Relaxed surfaces of Mo2Tc3AlW (P4/nmm)

Miller indices refer to the conventional cell with roughly a = 3.1 Å, c = 21.6 Å. A slab's termination, or an adsorbate's site, needn't be the most stable one. Unless it was free, the lattice is the bulk crystal's, which may come from another functional.

A (001) slab (2 Al, 4 Mo, 6 Tc and 2 W atoms), relaxed in r2SCAN with the first 8 atoms held:
14
Lattice="3.1017 0 0 0 3.1017 0 0 0 34.8224" pbc="T T F"
Mo 2.326 2.326 11.959
Mo 0.775 0.775 13.605
Tc 2.326 2.326 15.095
W 0.775 0.775 16.777
Tc 2.326 2.326 18.194
Al 0.775 0.775 19.766
Tc 2.326 2.326 21.328
Mo 0.775 0.775 22.765
Tc 0.775 0.775 7.48
W 2.326 2.326 8.758
Tc 0.775 0.775 10.449
Mo 2.326 2.326 24.43
Tc 0.775 0.775 25.949
Al 2.326 2.326 27.316

A (001) slab (2 Al, 4 Mo, 6 Tc and 2 W atoms), relaxed in r2SCAN with the first 8 atoms held:
14
Lattice="3.1017 0 0 0 3.1017 0 0 0 34.8322" pbc="T T F"
Tc 0.775 0.775 12.04
Mo 2.326 2.326 13.531
Mo 0.775 0.775 15.177
Tc 2.326 2.326 16.668
W 0.775 0.775 18.349
Tc 2.326 2.326 19.766
Al 0.775 0.775 21.338
Tc 2.326 2.326 22.9
Al 2.326 2.326 7.525
Tc 0.775 0.775 8.883
W 2.326 2.326 10.399
Mo 0.775 0.775 24.35
Mo 2.326 2.326 26.049
Tc 0.775 0.775 27.332

A (110) slab (10 Al, 20 Mo, 30 Tc and 10 W atoms), relaxed in r2SCAN:
70
Lattice="4.3864 0 0 0 21.6545 0 0 0 23.5129" pbc="T T F"
Al 0 3.847 7.213
Al 2.193 17.807 7.213
Mo 0 0.908 7.411
W 0 6.769 7.381
Mo 0 9.916 7.396
Mo 2.193 11.738 7.396
W 2.193 14.886 7.381
Mo 2.193 20.746 7.411
Tc 2.193 2.261 7.512
Tc 2.193 5.417 7.482
Tc 2.193 8.543 7.517
Tc 0 13.112 7.517
Tc 0 16.237 7.482
Tc 0 19.394 7.512
Mo 2.193 0.84 9.523
W 2.193 6.825 9.508
Mo 2.193 10.029 9.524
Mo 0 11.625 9.524
W 0 14.83 9.508
Mo 0 20.815 9.523
Tc 0 2.279 9.576
Al 2.193 3.845 9.618
Tc 0 5.416 9.572
Tc 0 8.49 9.559
Tc 2.193 13.165 9.559
Tc 2.193 16.238 9.572
Al 0 17.809 9.618
Tc 2.193 19.376 9.576
Mo 0 0.843 11.756
Tc 2.193 2.26 11.756
Al 0 3.842 11.756
Tc 2.193 5.434 11.756
W 0 6.828 11.756
Tc 2.193 8.507 11.756
Mo 0 9.995 11.756
Mo 2.193 11.659 11.756
Tc 0 13.147 11.756
W 2.193 14.826 11.756
Tc 0 16.22 11.756
Al 2.193 17.812 11.756
Tc 0 19.394 11.756
Mo 2.193 20.811 11.756
Tc 0 2.279 13.937
Al 2.193 3.845 13.895
Tc 0 5.416 13.941
Tc 2.193 16.238 13.941
Al 0 17.809 13.895
Tc 2.193 19.376 13.937
Mo 2.193 0.84 13.99
W 2.193 6.825 14.005
Tc 0 8.49 13.954
Mo 2.193 10.029 13.988
Mo 0 11.625 13.988
Tc 2.193 13.165 13.954
W 0 14.83 14.005
Mo 0 20.815 13.99
Tc 2.193 2.261 16.001
Tc 2.193 5.417 16.031
Tc 2.193 8.543 15.995
Tc 0 13.112 15.995
Tc 0 16.237 16.031
Tc 0 19.394 16.001
Mo 0 0.908 16.102
W 0 6.769 16.132
Mo 0 9.916 16.117
Mo 2.193 11.738 16.117
W 2.193 14.886 16.132
Mo 2.193 20.746 16.102
Al 0 3.847 16.3
Al 2.193 17.807 16.3

A (107) slab (10 Al, 20 Mo, 30 Tc and 10 W atoms), relaxed in r2SCAN:
70
Lattice="3.1017 0 0 0 30.6646 0 0 0 23.6827" pbc="T T F"
Mo 2.326 24.137 7.445
W 0.775 4.289 7.468
Mo 0.775 8.706 7.477
Mo 2.326 11.059 7.459
Tc 0.775 13.197 7.537
Tc 0.775 17.485 7.513
Al 2.326 19.687 7.481
Al 0.775 30.559 7.53
Tc 2.326 2.189 7.586
Tc 2.326 6.482 7.572
W 2.326 15.5 7.555
Tc 0.775 21.956 7.583
Mo 0.775 26.359 7.578
Tc 2.326 28.351 7.606
Mo 2.326 8.812 9.538
W 0.775 2.006 9.61
Tc 2.326 4.3 9.625
Mo 0.775 6.491 9.628
Tc 0.775 10.938 9.599
W 2.326 13.259 9.603
Tc 0.775 15.365 9.64
Mo 2.326 21.803 9.565
Mo 0.775 24.099 9.635
Al 2.326 17.533 9.681
Tc 0.775 19.699 9.708
Tc 2.326 26.213 9.666
Al 0.775 28.396 9.743
Tc 2.326 30.589 9.755
Mo 2.326 6.607 11.815
Tc 0.775 8.748 11.824
W 2.326 11.055 11.808
Tc 0.775 13.139 11.762
Al 2.326 15.346 11.835
Mo 2.326 19.643 11.822
Tc 2.326 24.015 11.801
Al 0.775 26.218 11.848
Tc 2.326 2.151 11.859
Mo 0.775 4.292 11.868
Tc 0.775 17.549 11.882
Mo 0.775 21.921 11.86
Tc 2.326 28.425 11.921
W 0.775 30.509 11.875
Tc 0.775 10.975 13.928
Al 2.326 13.168 13.939
Tc 0.775 15.351 14.017
Mo 2.326 17.465 14.048
Tc 2.326 21.865 13.975
Al 0.775 24.031 14.002
Tc 2.326 26.2 14.043
Mo 0.775 2.088 14.145
Mo 2.326 4.409 14.055
Tc 0.775 6.599 14.058
W 2.326 8.894 14.072
Mo 0.775 19.761 14.118
W 0.775 28.305 14.079
Tc 2.326 30.626 14.083
Tc 0.775 4.418 16.111
Tc 0.775 8.711 16.097
Tc 0.775 13.213 16.077
Mo 2.326 15.205 16.105
Tc 2.326 19.609 16.1
W 0.775 26.064 16.128
Tc 2.326 28.367 16.146
Mo 2.326 2.194 16.206
W 2.326 6.611 16.215
Al 2.326 11.006 16.152
Mo 0.775 17.427 16.238
Al 0.775 21.877 16.202
Tc 2.326 24.079 16.17
Mo 0.775 30.505 16.224

A (111) slab (10 Al, 20 Mo, 30 Tc and 10 W atoms), relaxed in r2SCAN:
70
Lattice="4.3864 0 0 2.1932 21.7653 0 0 0 25.4845" pbc="T T F"
Mo 4.386 11.541 7.479
W 4.386 14.576 7.738
Tc 2.193 12.85 7.774
Al 4.386 17.434 7.831
Tc 2.193 15.873 7.983
Tc 2.193 18.954 8.305
Mo 4.386 20.311 8.338
Mo 4.386 0.35 8.496
Al 4.386 3.302 8.601
Tc 2.193 1.683 8.732
Tc 2.193 4.843 9.015
W 4.386 6.228 9.061
Mo 4.386 9.407 9.284
Tc 2.193 7.944 9.406
Mo 2.193 10.962 9.451
Tc 4.386 12.549 9.71
W 2.193 14.244 9.885
Tc 4.386 15.628 10.061
Al 2.193 17.178 10.271
Tc 4.386 18.726 10.359
Mo 2.193 20.166 10.442
Mo 2.193 0.067 10.595
Tc 4.386 1.493 10.784
Al 2.193 3.052 10.978
Tc 4.386 4.621 11.094
W 2.193 6.022 11.167
Tc 4.386 7.651 11.433
Mo 2.193 9.167 11.556
Mo 4.386 10.759 11.664
Tc 2.193 12.286 11.868
W 4.386 13.949 12.098
Tc 2.193 15.368 12.229
Al 4.386 16.949 12.387
Tc 2.193 18.524 12.534
Mo 4.386 19.932 12.663
Mo 2.193 21.609 12.821
Tc 2.193 1.252 12.951
Al 4.386 2.827 13.097
Tc 2.193 4.408 13.255
W 4.386 5.827 13.387
Tc 2.193 7.49 13.616
Mo 4.386 9.017 13.821
Mo 2.193 10.609 13.929
Tc 4.386 12.126 14.051
W 2.193 13.754 14.317
Tc 4.386 15.155 14.391
Al 2.193 16.724 14.507
Tc 4.386 18.283 14.7
Mo 2.193 19.709 14.889
Mo 4.386 21.376 15.043
Tc 4.386 1.051 15.125
Al 2.193 2.598 15.214
Tc 4.386 4.148 15.424
W 2.193 5.533 15.6
Tc 4.386 7.227 15.775
Mo 2.193 8.814 16.034
Tc 2.193 11.832 16.079
Mo 4.386 10.369 16.2
W 4.386 13.548 16.423
Tc 2.193 14.933 16.47
Tc 2.193 18.093 16.752
Al 4.386 16.475 16.884
Mo 4.386 19.426 16.989
Mo 2.193 21.23 17.147
Tc 2.193 0.822 17.18
Tc 2.193 3.903 17.501
Al 4.386 2.342 17.654
W 4.386 5.201 17.747
Tc 2.193 6.927 17.71
Mo 4.386 8.235 18.006
